Relaxed structures from a DFT study of these cases:
- H2 adsorbed on amorphous SiO2 with 4.1 OH per nm², carrying the product of O-H* + Ru(tmm)(CO)3 → O-Ru(CO)3(tmm·H)*
- the reaction Ru(CO)3(tmm·H)* + H2 → RuH(CO)3* + tmm·H2 on amorphous SiO2 with 4.1 OH per nm², carrying the product of O-H* + Ru(tmm)(CO)3 → O-Ru(CO)3(tmm·H)*
- the reaction Ru(CO)3(tmm·H)* + H2 → RuH(CO)3(tmm·H)* + H* (with that H on an atom that held the fragment) on amorphous SiO2 with 4.1 OH per nm², carrying the product of O-H* + Ru(tmm)(CO)3 → O-Ru(CO)3(tmm·H)*
- the reaction Ru(CO)3(tmm·H)* + H2 → Ru(CO)2(tmm·H)(H2)* + CO on amorphous SiO2 with 4.1 OH per nm², carrying the product of O-H* + Ru(tmm)(CO)3 → O-Ru(CO)3(tmm·H)*

They can include metastable forms and reference structures, such as a clean host or a free molecule. Learned potentials proposed many of the starting structures, and made any amorphous part.

A slab (C7H18O63RuSi29), relaxed in r2SCAN+rVV10 with the first 34 atoms held:
118
Lattice="12.0481 0 0 -0.1842 12.0409 0 0 0 30" pbc="T T F"
H 6.495 8.504 6
H 1.397 2.37 6.221
H 5.891 4.253 6.189
H 11.44 11.547 6.236
O 0.269 11.59 6.618
O 0.771 2.226 6.933
O 8.161 3.645 7.092
H 10.634 4.226 7.212
Si 6.606 3.958 7.436
Si 6.571 8.685 7.449
Si 0.771 0.764 7.654
O 7.192 10.182 7.744
H 2.94 4.14 7.884
Si 9.444 3.98 8.027
O 5.941 2.668 8.148
O 7.549 7.546 8.092
O 5.076 8.57 8.086
O 2.237 0.405 8.21
O 6.488 5.182 8.481
O 9.145 0.083 8.704
O 11.695 0.874 8.784
O 9.067 5.368 8.81
O 3.884 10.753 8.875
O 9.703 2.679 8.951
Si 7.654 6.183 8.968
Si 7.948 10.878 9
Si 3.326 0.06 9.346
Si 10.2 1.178 9.301
Si 4.285 9.267 9.312
O 8.806 9.659 9.647
O 2.968 8.441 9.835
O 6.863 11.426 10.101
O 5.329 9.28 10.562
O 2.308 11.819 10.685
Si 3.023 4.297 9.33
O 3.024 5.893 9.451
O 4.469 1.164 9.658
Si 5.364 2.511 9.663
O 4.392 3.748 9.991
O 1.819 3.595 10.161
O 7.316 6.422 10.531
Si 2.854 7.017 10.568
O 6.542 2.597 10.784
O 10.353 1.102 10.903
Si 9.195 9.47 11.218
O 1.411 6.772 11.268
O 11.738 3.286 11.539
O 10.668 10.014 11.531
O 4.139 7.028 11.569
Si 1.306 3.316 11.675
O 9.005 7.955 11.71
Si 7.107 11.488 11.702
O 9.038 3.183 11.761
Si 10.457 2.38 11.906
Si 4.969 8.394 11.911
Si 7.613 2.426 11.987
Si 7.664 7.071 11.963
Si 2.006 0.278 12.144
O 7.973 0.852 12.061
O 8.162 10.346 12.105
O 1.954 1.915 12.223
O 0.327 11.794 12.393
O 6.413 7.98 12.499
O 1.706 4.574 12.653
Si 1.178 6.125 12.745
O 5.856 11.319 12.713
Si 11.396 10.607 12.849
O 3.987 9.248 12.862
O 7.964 6.011 13.136
O 11.722 6.148 13.347
O 2.769 11.61 13.259
O 10.72 1.866 13.403
O 0.185 9.352 13.43
O 7.082 2.772 13.474
O 1.962 7.2 13.696
O 5 5.212 13.882
O 10.313 11.284 13.886
Si 3.373 10.27 13.959
Si 1.155 8.459 14.383
H 8.004 10.332 14.404
Si 5.964 11.262 14.36
Si 10.296 0.758 14.496
Si 8.302 6.333 14.708
O 9.721 7.132 14.751
O 7.147 10.254 14.841
O 6.261 0.719 14.922
O 8.778 1.144 14.914
Si 7.34 1.925 14.867
C 5.136 4.663 14.868
Si 11.224 6.554 14.87
O 2.288 9.494 14.887
O 4.58 10.684 14.938
H 7.032 8.152 15.153
O 7.144 7.224 15.403
O 0.168 7.728 15.442
O 8.551 4.978 15.543
H 7.918 4.219 15.725
O 11.283 0.81 15.777
O 3.432 1.37 15.838
H 10.399 4.877 15.947
O 11.283 5.272 15.854
C 4.183 2.2 16.047
O 7.103 2.935 16.075
H 11.387 1.651 16.225
Ru 5.195 3.751 16.573
C 3.58 4.563 17.011
O 2.587 5.067 17.264
H 6.922 5.971 17.564
C 6.108 5.36 17.931
H 8.49 4.22 17.983
H 5.225 5.911 18.231
H 7.943 2.6 18.47
C 6.402 4.108 18.506
C 7.825 3.667 18.642
C 5.362 3.185 18.763
H 5.64 2.175 19.038
H 4.415 3.524 19.165
H 8.115 3.884 19.676

A slab (C7H20O63RuSi29), relaxed in r2SCAN+rVV10 with the first 34 atoms held:
120
Lattice="12.0481 0 0 -0.1842 12.0409 0 0 0 30" pbc="T T F"
H 6.495 8.504 6
H 1.397 2.37 6.221
H 5.891 4.253 6.189
H 11.44 11.547 6.236
O 0.269 11.59 6.618
O 0.771 2.226 6.933
O 8.161 3.645 7.092
H 10.634 4.226 7.212
Si 6.606 3.958 7.436
Si 6.571 8.685 7.449
Si 0.771 0.764 7.654
O 7.192 10.182 7.744
H 2.94 4.14 7.884
Si 9.444 3.98 8.027
O 5.941 2.668 8.148
O 7.549 7.546 8.092
O 5.076 8.57 8.086
O 2.237 0.405 8.21
O 6.488 5.182 8.481
O 9.145 0.083 8.704
O 11.695 0.874 8.784
O 9.067 5.368 8.81
O 3.884 10.753 8.875
O 9.703 2.679 8.951
Si 7.654 6.183 8.968
Si 7.948 10.878 9
Si 3.326 0.06 9.346
Si 10.2 1.178 9.301
Si 4.285 9.267 9.312
O 8.806 9.659 9.647
O 2.968 8.441 9.835
O 6.863 11.426 10.101
O 5.329 9.28 10.562
O 2.308 11.819 10.685
Si 3.021 4.296 9.331
O 3.022 5.893 9.45
O 4.468 1.164 9.66
Si 5.364 2.512 9.663
O 4.39 3.747 9.992
O 1.817 3.595 10.163
O 7.32 6.425 10.531
Si 2.854 7.017 10.567
O 6.546 2.601 10.778
O 10.354 1.101 10.903
Si 9.195 9.474 11.218
O 1.412 6.772 11.269
O 10.666 10.027 11.528
O 11.741 3.279 11.552
O 4.14 7.026 11.566
Si 1.309 3.317 11.678
O 9.008 7.959 11.711
Si 7.104 11.488 11.703
O 9.042 3.178 11.773
Si 10.458 2.371 11.915
Si 4.972 8.391 11.91
Si 7.611 2.427 11.987
Si 7.669 7.071 11.964
Si 2.011 0.281 12.143
O 7.969 0.853 12.056
O 8.162 10.348 12.107
O 1.961 1.917 12.228
O 0.331 11.802 12.403
O 6.415 7.978 12.499
O 1.711 4.575 12.655
Si 1.18 6.126 12.747
O 5.853 11.317 12.714
Si 11.393 10.614 12.847
O 3.984 9.244 12.858
O 7.976 6.01 13.132
O 11.725 6.149 13.35
O 2.771 11.613 13.261
O 10.723 1.852 13.411
O 0.184 9.357 13.424
O 7.066 2.772 13.466
O 1.964 7.205 13.695
O 5.039 5.231 13.838
O 10.327 11.293 13.898
Si 3.374 10.267 13.954
Si 1.153 8.461 14.377
H 8.004 10.358 14.425
Si 5.955 11.269 14.362
Si 10.264 0.767 14.515
Si 8.314 6.315 14.709
C 5.165 4.696 14.834
O 9.729 7.12 14.76
O 6.219 0.73 14.916
O 8.734 1.116 14.89
Si 7.312 1.925 14.862
Si 11.234 6.551 14.878
O 2.28 9.503 14.883
O 7.143 10.272 14.852
O 4.577 10.676 14.939
H 7.041 8.131 15.155
O 7.153 7.203 15.404
O 0.168 7.739 15.44
O 8.569 4.955 15.527
H 7.928 4.206 15.72
O 3.372 1.461 15.796
H -0.003 0.822 15.889
O 11.094 0.94 15.89
H 10.491 4.812 15.949
O 11.336 5.281 15.869
C 4.139 2.276 16.015
O 7.082 2.936 16.069
Ru 5.19 3.797 16.544
C 3.613 4.7 16.952
O 2.661 5.289 17.179
H 0.766 3.075 17.276
H 6.989 5.946 17.56
H 1.093 2.544 17.68
C 6.148 5.367 17.917
H 8.485 4.13 17.989
H 5.285 5.952 18.211
H 7.873 2.537 18.479
C 6.389 4.103 18.494
C 7.792 3.608 18.645
C 5.31 3.224 18.738
H 5.543 2.203 19.016
H 4.37 3.601 19.123
H 8.081 3.82 19.68

A slab (C7H18O63RuSi29), relaxed in r2SCAN+rVV10 with the first 34 atoms held:
118
Lattice="12.0481 0 0 -0.1842 12.0409 0 0 0 30" pbc="T T F"
H 6.495 8.504 6
H 1.397 2.37 6.221
H 5.891 4.253 6.189
H 11.44 11.547 6.236
O 0.269 11.59 6.618
O 0.771 2.226 6.933
O 8.161 3.645 7.092
H 10.634 4.226 7.212
Si 6.606 3.958 7.436
Si 6.571 8.685 7.449
Si 0.771 0.764 7.654
O 7.192 10.182 7.744
H 2.94 4.14 7.884
Si 9.444 3.98 8.027
O 5.941 2.668 8.148
O 7.549 7.546 8.092
O 5.076 8.57 8.086
O 2.237 0.405 8.21
O 6.488 5.182 8.481
O 9.145 0.083 8.704
O 11.695 0.874 8.784
O 9.067 5.368 8.81
O 3.884 10.753 8.875
O 9.703 2.679 8.951
Si 7.654 6.183 8.968
Si 7.948 10.878 9
Si 3.326 0.06 9.346
Si 10.2 1.178 9.301
Si 4.285 9.267 9.312
O 8.806 9.659 9.647
O 2.968 8.441 9.835
O 6.863 11.426 10.101
O 5.329 9.28 10.562
O 2.308 11.819 10.685
Si 3.017 4.298 9.33
O 3.018 5.894 9.459
O 4.47 1.164 9.659
Si 5.363 2.515 9.667
O 4.386 3.748 9.988
O 1.811 3.597 10.158
O 7.309 6.429 10.527
Si 2.851 7.02 10.574
O 6.526 2.612 10.807
O 10.339 1.093 10.903
Si 9.191 9.471 11.219
O 1.409 6.784 11.278
O 11.73 3.272 11.538
O 10.67 10.004 11.519
O 4.135 7.032 11.579
O 9.036 3.184 11.748
Si 1.297 3.317 11.672
O 8.996 7.958 11.715
Si 7.104 11.493 11.7
Si 10.446 2.371 11.904
Si 4.968 8.398 11.914
Si 7.608 2.443 12.005
Si 7.659 7.067 11.962
Si 1.997 0.285 12.137
O 7.946 0.863 12.075
O 8.169 10.36 12.105
O 1.952 1.92 12.22
O 0.314 11.806 12.368
O 6.411 7.979 12.504
O 1.683 4.577 12.65
Si 1.166 6.128 12.75
O 5.84 11.304 12.691
Si 11.409 10.599 12.827
O 3.987 9.253 12.87
O 7.955 5.986 13.115
O 11.705 6.165 13.34
O 2.744 11.613 13.265
O 10.696 1.854 13.403
O 0.225 9.356 13.388
O 7.139 2.807 13.512
O 1.956 7.189 13.714
O 10.338 11.258 13.885
Si 3.359 10.274 13.958
O 4.633 4.645 14.179
Si 5.942 11.288 14.334
Si 1.154 8.46 14.377
Si 10.299 0.728 14.489
H 7.983 10.361 14.45
Si 8.284 6.292 14.693
O 9.686 7.126 14.741
O 6.229 0.759 14.859
O 8.768 1.056 14.9
Si 7.371 1.91 14.879
Si 11.2 6.573 14.862
O 2.287 9.49 14.894
O 7.111 10.287 14.857
O 4.557 10.726 14.935
H 6.952 8.066 15.117
C 4.956 4.25 15.195
O 7.091 7.145 15.374
O 0.132 7.763 15.423
O 8.574 4.948 15.526
H 7.984 4.164 15.737
O 11.285 0.806 15.77
O 11.287 5.301 15.855
H 10.408 4.901 15.971
H 11.355 1.65 16.221
O 7.232 2.861 16.151
H 4.377 0.939 16.498
Ru 5.445 3.692 16.982
H 6.562 0.149 17.142
C 4.38 1.684 17.283
H 3.402 1.999 17.626
C 3.869 4.441 17.616
C 6.41 5.255 17.583
O 2.889 4.895 17.992
C 6.608 0.738 18.051
H 7.58 1.224 18.122
O 6.882 6.123 18.145
C 5.482 1.718 18.166
H 6.511 0.055 18.9
C 5.632 2.797 19.062
H 6.568 2.875 19.603
H 4.775 3.219 19.571

A slab (C3H12O63RuSi29), relaxed in r2SCAN+rVV10 with the first 34 atoms held:
108
Lattice="12.0481 0 0 -0.1842 12.0409 0 0 0 30" pbc="T T F"
H 6.495 8.504 6
H 1.397 2.37 6.221
H 5.891 4.253 6.189
H 11.44 11.547 6.236
O 0.269 11.59 6.618
O 0.771 2.226 6.933
O 8.161 3.645 7.092
H 10.634 4.226 7.212
Si 6.606 3.958 7.436
Si 6.571 8.685 7.449
Si 0.771 0.764 7.654
O 7.192 10.182 7.744
H 2.94 4.14 7.884
Si 9.444 3.98 8.027
O 5.941 2.668 8.148
O 7.549 7.546 8.092
O 5.076 8.57 8.086
O 2.237 0.405 8.21
O 6.488 5.182 8.481
O 9.145 0.083 8.704
O 11.695 0.874 8.784
O 9.067 5.368 8.81
O 3.884 10.753 8.875
O 9.703 2.679 8.951
Si 7.654 6.183 8.968
Si 7.948 10.878 9
Si 3.326 0.06 9.346
Si 10.2 1.178 9.301
Si 4.285 9.267 9.312
O 8.806 9.659 9.647
O 2.968 8.441 9.835
O 6.863 11.426 10.101
O 5.329 9.28 10.562
O 2.308 11.819 10.685
Si 3.021 4.299 9.33
O 3.023 5.895 9.45
O 4.469 1.164 9.658
Si 5.363 2.512 9.663
O 4.39 3.748 9.991
O 1.815 3.601 10.159
O 7.317 6.422 10.532
Si 2.853 7.018 10.568
O 6.538 2.599 10.787
O 10.347 1.101 10.903
Si 9.195 9.468 11.217
O 1.409 6.777 11.269
O 11.733 3.286 11.535
O 10.668 10.014 11.519
O 4.139 7.028 11.568
Si 1.301 3.321 11.673
O 9.002 7.954 11.714
Si 7.104 11.484 11.703
O 9.036 3.18 11.765
Si 10.455 2.377 11.906
Si 4.967 8.394 11.911
Si 7.61 2.425 11.989
Si 7.662 7.069 11.965
Si 2.005 0.286 12.141
O 7.967 0.85 12.065
O 8.164 10.345 12.105
O 1.952 1.921 12.217
O 0.323 11.804 12.38
O 6.41 7.976 12.503
O 1.694 4.58 12.652
Si 1.172 6.132 12.746
O 5.857 11.309 12.716
Si 11.401 10.609 12.833
O 3.982 9.252 12.858
O 7.959 6.003 13.137
O 11.713 6.164 13.344
O 2.763 11.62 13.261
O 10.724 1.862 13.402
O 0.201 9.357 13.4
O 7.086 2.768 13.482
O 1.957 7.203 13.699
O 10.321 11.279 13.875
Si 3.368 10.275 13.954
O 4.651 5.498 14.117
Si 1.155 8.47 14.373
H 7.986 10.276 14.398
Si 5.964 11.242 14.363
Si 10.31 0.748 14.494
Si 8.314 6.31 14.707
O 9.712 7.14 14.75
O 7.13 10.213 14.839
O 6.281 0.692 14.933
O 8.792 1.135 14.916
Si 7.35 1.895 14.852
Si 11.223 6.576 14.87
O 2.284 9.502 14.883
O 4.571 10.686 14.938
C 4.907 4.864 15.032
H 6.974 8.066 15.189
O 7.124 7.14 15.426
O 0.155 7.762 15.432
H 4.658 2.654 15.531
O 8.618 4.959 15.53
H 8.01 4.2 15.729
O 11.299 0.79 15.77
O 11.318 5.307 15.864
H 10.448 4.892 15.982
O 7.134 2.924 16.073
H 11.361 1.605 16.272
Ru 5.339 3.799 16.439
C 3.61 4.128 17.077
O 2.54 4.263 17.449
C 6.221 5.219 17.634
O 6.576 6.043 18.322

A slab (C3H12O63RuSi29), relaxed in r2SCAN+rVV10 with the first 34 atoms held:
108
Lattice="12.0481 0 0 -0.1842 12.0409 0 0 0 30" pbc="T T F"
H 6.495 8.504 6
H 1.397 2.37 6.221
H 5.891 4.253 6.189
H 11.44 11.547 6.236
O 0.269 11.59 6.618
O 0.771 2.226 6.933
O 8.161 3.645 7.092
H 10.634 4.226 7.212
Si 6.606 3.958 7.436
Si 6.571 8.685 7.449
Si 0.771 0.764 7.654
O 7.192 10.182 7.744
H 2.94 4.14 7.884
Si 9.444 3.98 8.027
O 5.941 2.668 8.148
O 7.549 7.546 8.092
O 5.076 8.57 8.086
O 2.237 0.405 8.21
O 6.488 5.182 8.481
O 9.145 0.083 8.704
O 11.695 0.874 8.784
O 9.067 5.368 8.81
O 3.884 10.753 8.875
O 9.703 2.679 8.951
Si 7.654 6.183 8.968
Si 7.948 10.878 9
Si 3.326 0.06 9.346
Si 10.2 1.178 9.301
Si 4.285 9.267 9.312
O 8.806 9.659 9.647
O 2.968 8.441 9.835
O 6.863 11.426 10.101
O 5.329 9.28 10.562
O 2.308 11.819 10.685
Si 3.02 4.297 9.331
O 3.013 5.893 9.469
O 4.469 1.166 9.66
Si 5.366 2.514 9.666
O 4.391 3.75 9.988
O 1.816 3.59 10.156
O 7.334 6.407 10.544
Si 2.845 7.023 10.579
O 6.54 2.618 10.789
O 10.373 1.1 10.899
Si 9.191 9.478 11.219
O 1.401 6.788 11.286
O 10.677 9.999 11.508
O 11.743 3.288 11.55
O 4.124 7.039 11.59
O 9.06 3.198 11.729
Si 1.31 3.314 11.672
O 9.005 7.962 11.719
Si 7.113 11.504 11.705
Si 10.463 2.376 11.9
Si 4.96 8.407 11.914
O 8.006 0.866 12
Si 7.637 2.436 11.971
Si 7.659 7.088 11.967
Si 2.009 0.283 12.14
O 8.161 10.354 12.103
O 1.954 1.917 12.22
O 0.331 11.789 12.368
O 6.407 7.997 12.481
O 1.706 4.575 12.647
O 5.869 11.395 12.737
Si 1.175 6.117 12.753
Si 11.43 10.577 12.815
O 3.995 9.274 12.869
O 7.942 6.09 13.21
O 2.758 11.623 13.267
O 10.704 1.851 13.4
O 11.705 6.127 13.353
O 0.236 9.322 13.37
O 7.174 2.769 13.476
O 1.955 7.173 13.725
O 10.371 11.228 13.88
Si 3.375 10.29 13.967
Si 1.172 8.458 14.38
Si 5.936 11.38 14.39
Si 10.314 0.7 14.464
Si 8.188 6.582 14.75
H 8.036 10.678 14.701
O 8.752 0.936 14.805
Si 7.428 1.914 14.864
H 5.668 4.314 14.867
Si 11.243 6.548 14.869
O 9.725 7.076 14.853
O 2.295 9.497 14.889
O 7.135 10.392 14.894
O 4.57 10.741 14.941
O 6.213 0.836 14.96
H 7.144 8.613 15.079
O 7.163 7.667 15.313
O 0.142 7.764 15.432
H 8.327 4.43 15.666
O 11.265 0.793 15.767
O 11.394 5.213 15.785
O 7.955 5.334 15.795
O 7.514 2.905 16.095
H 11.346 1.64 16.209
Ru 6.081 4.4 16.429
O 4.246 6.791 16.416
C 4.96 5.901 16.456
C 4.603 3.327 16.698
H 11.389 5.334 16.737
O 3.684 2.659 16.821
C 6.617 4.5 18.378
O 6.794 4.569 19.497

A slab (C7H20O63RuSi29), relaxed in r2SCAN+rVV10 with the first 34 atoms held:
120
Lattice="12.0481 0 0 -0.1842 12.0409 0 0 0 30" pbc="T T F"
H 6.495 8.504 6
H 1.397 2.37 6.221
H 5.891 4.253 6.189
H 11.44 11.547 6.236
O 0.269 11.59 6.618
O 0.771 2.226 6.933
O 8.161 3.645 7.092
H 10.634 4.226 7.212
Si 6.606 3.958 7.436
Si 6.571 8.685 7.449
Si 0.771 0.764 7.654
O 7.192 10.182 7.744
H 2.94 4.14 7.884
Si 9.444 3.98 8.027
O 5.941 2.668 8.148
O 7.549 7.546 8.092
O 5.076 8.57 8.086
O 2.237 0.405 8.21
O 6.488 5.182 8.481
O 9.145 0.083 8.704
O 11.695 0.874 8.784
O 9.067 5.368 8.81
O 3.884 10.753 8.875
O 9.703 2.679 8.951
Si 7.654 6.183 8.968
Si 7.948 10.878 9
Si 3.326 0.06 9.346
Si 10.2 1.178 9.301
Si 4.285 9.267 9.312
O 8.806 9.659 9.647
O 2.968 8.441 9.835
O 6.863 11.426 10.101
O 5.329 9.28 10.562
O 2.308 11.819 10.685
Si 3.023 4.3 9.331
O 3.028 5.895 9.461
O 4.469 1.164 9.659
Si 5.364 2.511 9.662
O 4.39 3.746 9.991
O 1.817 3.602 10.161
O 7.318 6.42 10.534
Si 2.851 7.021 10.575
O 6.543 2.604 10.78
O 10.363 1.101 10.901
Si 9.19 9.469 11.219
O 1.406 6.781 11.273
O 11.741 3.288 11.546
O 10.667 10.01 11.519
O 4.13 7.035 11.587
O 9.051 3.191 11.737
Si 1.307 3.324 11.676
O 9.001 7.954 11.712
Si 7.11 11.494 11.703
Si 10.46 2.379 11.902
Si 4.968 8.402 11.915
O 7.991 0.857 12.031
Si 7.629 2.43 11.968
Si 7.661 7.071 11.969
Si 2.002 0.287 12.139
O 8.158 10.346 12.107
O 1.957 1.923 12.221
O 0.321 11.803 12.375
O 6.41 7.986 12.498
O 1.7 4.583 12.654
Si 1.168 6.133 12.749
O 5.862 11.355 12.723
Si 11.408 10.6 12.829
O 3.993 9.269 12.864
O 7.942 6.022 13.157
O 11.711 6.165 13.348
O 2.756 11.626 13.266
O 10.704 1.861 13.402
O 0.219 9.353 13.39
O 7.122 2.774 13.459
O 1.963 7.196 13.705
O 10.335 11.262 13.88
Si 3.368 10.284 13.959
Si 1.16 8.465 14.376
Si 5.949 11.307 14.372
Si 10.291 0.732 14.48
H 4.781 3.34 14.53
H 7.998 10.395 14.476
Si 8.281 6.374 14.728
O 9.702 7.176 14.739
Si 7.36 1.921 14.844
H 3.907 4.848 14.783
O 6.22 0.769 14.938
O 8.751 1.053 14.862
H 5.664 4.853 14.855
Si 11.201 6.586 14.866
O 2.29 9.5 14.887
O 7.123 10.298 14.869
O 4.563 10.721 14.942
C 4.781 4.267 15.1
H 7.005 8.198 15.163
O 7.114 7.267 15.403
O 0.153 7.76 15.429
O 8.534 5.045 15.591
H 7.92 4.257 15.731
O 11.258 0.809 15.775
O 11.256 5.312 15.857
O 7.206 2.959 16.03
H 10.363 4.949 15.995
H 11.349 1.656 16.215
H 3.833 2.065 16.286
C 4.616 4.042 16.567
C 4.076 2.82 17.024
H 5.742 5.794 17.081
H 3.389 11.457 17.347
C 5.176 4.961 17.483
H 3.482 2.784 17.929
Ru 6.189 2.953 17.873
H 2.945 11.699 17.892
C 6.532 1.065 18.035
O 6.533 11.989 18.147
H 4.691 5.147 18.435
C 7.842 3.609 18.61
O 8.818 4 19.048
C 5.363 2.986 19.537
O 4.855 3 20.562

A slab (C7H20O63RuSi29), relaxed in r2SCAN+rVV10 with the first 34 atoms held:
120
Lattice="12.0481 0 0 -0.1842 12.0409 0 0 0 30" pbc="T T F"
H 6.495 8.504 6
H 1.397 2.37 6.221
H 5.891 4.253 6.189
H 11.44 11.547 6.236
O 0.269 11.59 6.618
O 0.771 2.226 6.933
O 8.161 3.645 7.092
H 10.634 4.226 7.212
Si 6.606 3.958 7.436
Si 6.571 8.685 7.449
Si 0.771 0.764 7.654
O 7.192 10.182 7.744
H 2.94 4.14 7.884
Si 9.444 3.98 8.027
O 5.941 2.668 8.148
O 7.549 7.546 8.092
O 5.076 8.57 8.086
O 2.237 0.405 8.21
O 6.488 5.182 8.481
O 9.145 0.083 8.704
O 11.695 0.874 8.784
O 9.067 5.368 8.81
O 3.884 10.753 8.875
O 9.703 2.679 8.951
Si 7.654 6.183 8.968
Si 7.948 10.878 9
Si 3.326 0.06 9.346
Si 10.2 1.178 9.301
Si 4.285 9.267 9.312
O 8.806 9.659 9.647
O 2.968 8.441 9.835
O 6.863 11.426 10.101
O 5.329 9.28 10.562
O 2.308 11.819 10.685
Si 3.022 4.297 9.33
O 3.022 5.893 9.451
O 4.468 1.164 9.658
Si 5.364 2.512 9.663
O 4.392 3.748 9.991
O 1.819 3.595 10.162
O 7.316 6.423 10.531
Si 2.854 7.017 10.568
O 6.541 2.599 10.784
O 10.351 1.101 10.903
Si 9.196 9.47 11.218
O 1.412 6.773 11.271
O 11.739 3.284 11.54
O 10.669 10.013 11.531
O 4.139 7.028 11.569
Si 1.307 3.315 11.675
O 9.004 7.956 11.711
Si 7.106 11.488 11.702
O 9.04 3.183 11.758
Si 10.456 2.378 11.905
Si 4.969 8.394 11.911
Si 7.613 2.429 11.987
Si 7.663 7.071 11.963
Si 2.006 0.278 12.144
O 7.968 0.854 12.064
O 8.165 10.349 12.105
O 1.955 1.915 12.224
O 0.326 11.794 12.393
O 6.413 7.981 12.499
O 1.706 4.573 12.654
Si 1.179 6.125 12.747
O 5.854 11.31 12.709
Si 11.397 10.606 12.849
O 3.984 9.247 12.862
O 7.961 6.011 13.136
O 11.721 6.147 13.348
O 2.768 11.61 13.26
O 10.717 1.865 13.403
O 0.187 9.352 13.43
O 7.089 2.782 13.474
O 1.962 7.199 13.7
O 4.994 5.192 13.873
O 10.313 11.283 13.885
Si 3.372 10.269 13.959
Si 1.155 8.458 14.385
H 8.003 10.334 14.398
Si 5.963 11.263 14.356
Si 10.294 0.756 14.496
Si 8.299 6.333 14.708
O 9.718 7.131 14.75
O 7.149 10.261 14.843
O 6.256 0.725 14.903
O 8.776 1.141 14.916
Si 7.34 1.927 14.864
C 5.13 4.645 14.86
Si 11.222 6.554 14.871
O 2.288 9.493 14.889
O 4.581 10.684 14.937
H 7.033 8.156 15.155
O 7.142 7.227 15.402
O 0.166 7.729 15.442
O 8.546 4.979 15.544
H 7.914 4.22 15.726
O 11.281 0.808 15.777
O 3.441 1.34 15.869
H 10.395 4.879 15.949
O 11.279 5.273 15.856
C 4.187 2.178 16.062
O 7.101 2.93 16.078
H 11.378 1.647 16.232
Ru 5.189 3.743 16.569
C 3.57 4.556 16.988
O 2.575 5.066 17.225
H 6.915 5.969 17.544
H 6.263 11.832 17.709
C 6.098 5.363 17.914
H 5.614 11.505 17.864
H 8.477 4.213 17.983
H 5.216 5.919 18.207
H 7.921 2.6 18.485
C 6.388 4.115 18.503
C 7.809 3.67 18.647
C 5.345 3.199 18.769
H 5.618 2.191 19.055
H 4.396 3.547 19.161
H 8.098 3.894 19.679

A slab (C7H18O63RuSi29), relaxed in r2SCAN+rVV10 with the first 34 atoms held:
118
Lattice="12.0481 0 0 -0.1842 12.0409 0 0 0 30" pbc="T T F"
H 6.495 8.504 6
H 1.397 2.37 6.221
H 5.891 4.253 6.189
H 11.44 11.547 6.236
O 0.269 11.59 6.618
O 0.771 2.226 6.933
O 8.161 3.645 7.092
H 10.634 4.226 7.212
Si 6.606 3.958 7.436
Si 6.571 8.685 7.449
Si 0.771 0.764 7.654
O 7.192 10.182 7.744
H 2.94 4.14 7.884
Si 9.444 3.98 8.027
O 5.941 2.668 8.148
O 7.549 7.546 8.092
O 5.076 8.57 8.086
O 2.237 0.405 8.21
O 6.488 5.182 8.481
O 9.145 0.083 8.704
O 11.695 0.874 8.784
O 9.067 5.368 8.81
O 3.884 10.753 8.875
O 9.703 2.679 8.951
Si 7.654 6.183 8.968
Si 7.948 10.878 9
Si 3.326 0.06 9.346
Si 10.2 1.178 9.301
Si 4.285 9.267 9.312
O 8.806 9.659 9.647
O 2.968 8.441 9.835
O 6.863 11.426 10.101
O 5.329 9.28 10.562
O 2.308 11.819 10.685
Si 3.024 4.297 9.33
O 3.026 5.894 9.45
O 4.469 1.164 9.658
Si 5.364 2.511 9.663
O 4.392 3.747 9.992
O 1.82 3.597 10.162
O 7.317 6.422 10.532
Si 2.855 7.017 10.567
O 6.542 2.596 10.782
O 10.353 1.103 10.903
Si 9.195 9.47 11.218
O 1.412 6.77 11.267
O 11.738 3.287 11.54
O 10.667 10.015 11.532
O 4.139 7.028 11.569
Si 1.307 3.316 11.675
O 9.005 7.955 11.71
Si 7.107 11.488 11.702
O 9.038 3.183 11.761
Si 10.457 2.38 11.905
Si 4.97 8.393 11.911
Si 7.613 2.426 11.986
Si 7.665 7.07 11.964
Si 2.006 0.278 12.144
O 7.974 0.852 12.061
O 8.162 10.345 12.105
O 1.953 1.915 12.223
O 0.326 11.795 12.394
O 6.414 7.979 12.499
O 1.706 4.574 12.655
Si 1.179 6.125 12.744
O 5.856 11.32 12.713
O 3.988 9.248 12.863
Si 11.395 10.608 12.85
O 7.965 6.012 13.138
O 11.722 6.148 13.345
O 2.768 11.609 13.258
O 10.721 1.868 13.403
O 0.183 9.353 13.433
O 7.08 2.772 13.471
O 1.962 7.202 13.694
O 5.01 5.234 13.887
O 10.312 11.286 13.886
Si 3.373 10.269 13.959
Si 1.155 8.458 14.383
H 8.001 10.33 14.4
Si 5.963 11.263 14.359
Si 10.294 0.76 14.496
Si 8.302 6.333 14.71
O 9.722 7.131 14.752
O 7.146 10.255 14.841
O 6.26 0.719 14.922
O 8.776 1.148 14.913
Si 7.338 1.927 14.865
C 5.138 4.678 14.87
Si 11.225 6.552 14.869
O 2.288 9.493 14.887
O 4.579 10.686 14.938
H 7.032 8.152 15.155
O 7.145 7.224 15.405
O 0.169 7.725 15.442
O 8.551 4.978 15.544
H 7.916 4.219 15.726
O 11.281 0.812 15.777
O 3.422 1.381 15.81
H 10.396 4.877 15.945
O 11.282 5.268 15.851
C 4.174 2.208 16.028
O 7.096 2.938 16.071
H 11.388 1.654 16.223
Ru 5.188 3.754 16.568
C 3.575 4.569 17.009
O 2.585 5.076 17.269
H 6.928 5.953 17.577
C 6.107 5.347 17.938
H 8.483 4.197 18.005
H 5.227 5.904 18.238
H 7.919 2.571 18.453
C 6.389 4.089 18.507
C 7.808 3.636 18.647
C 5.342 3.174 18.756
H 5.61 2.159 19.027
H 4.395 3.517 19.155
H 8.091 3.828 19.687
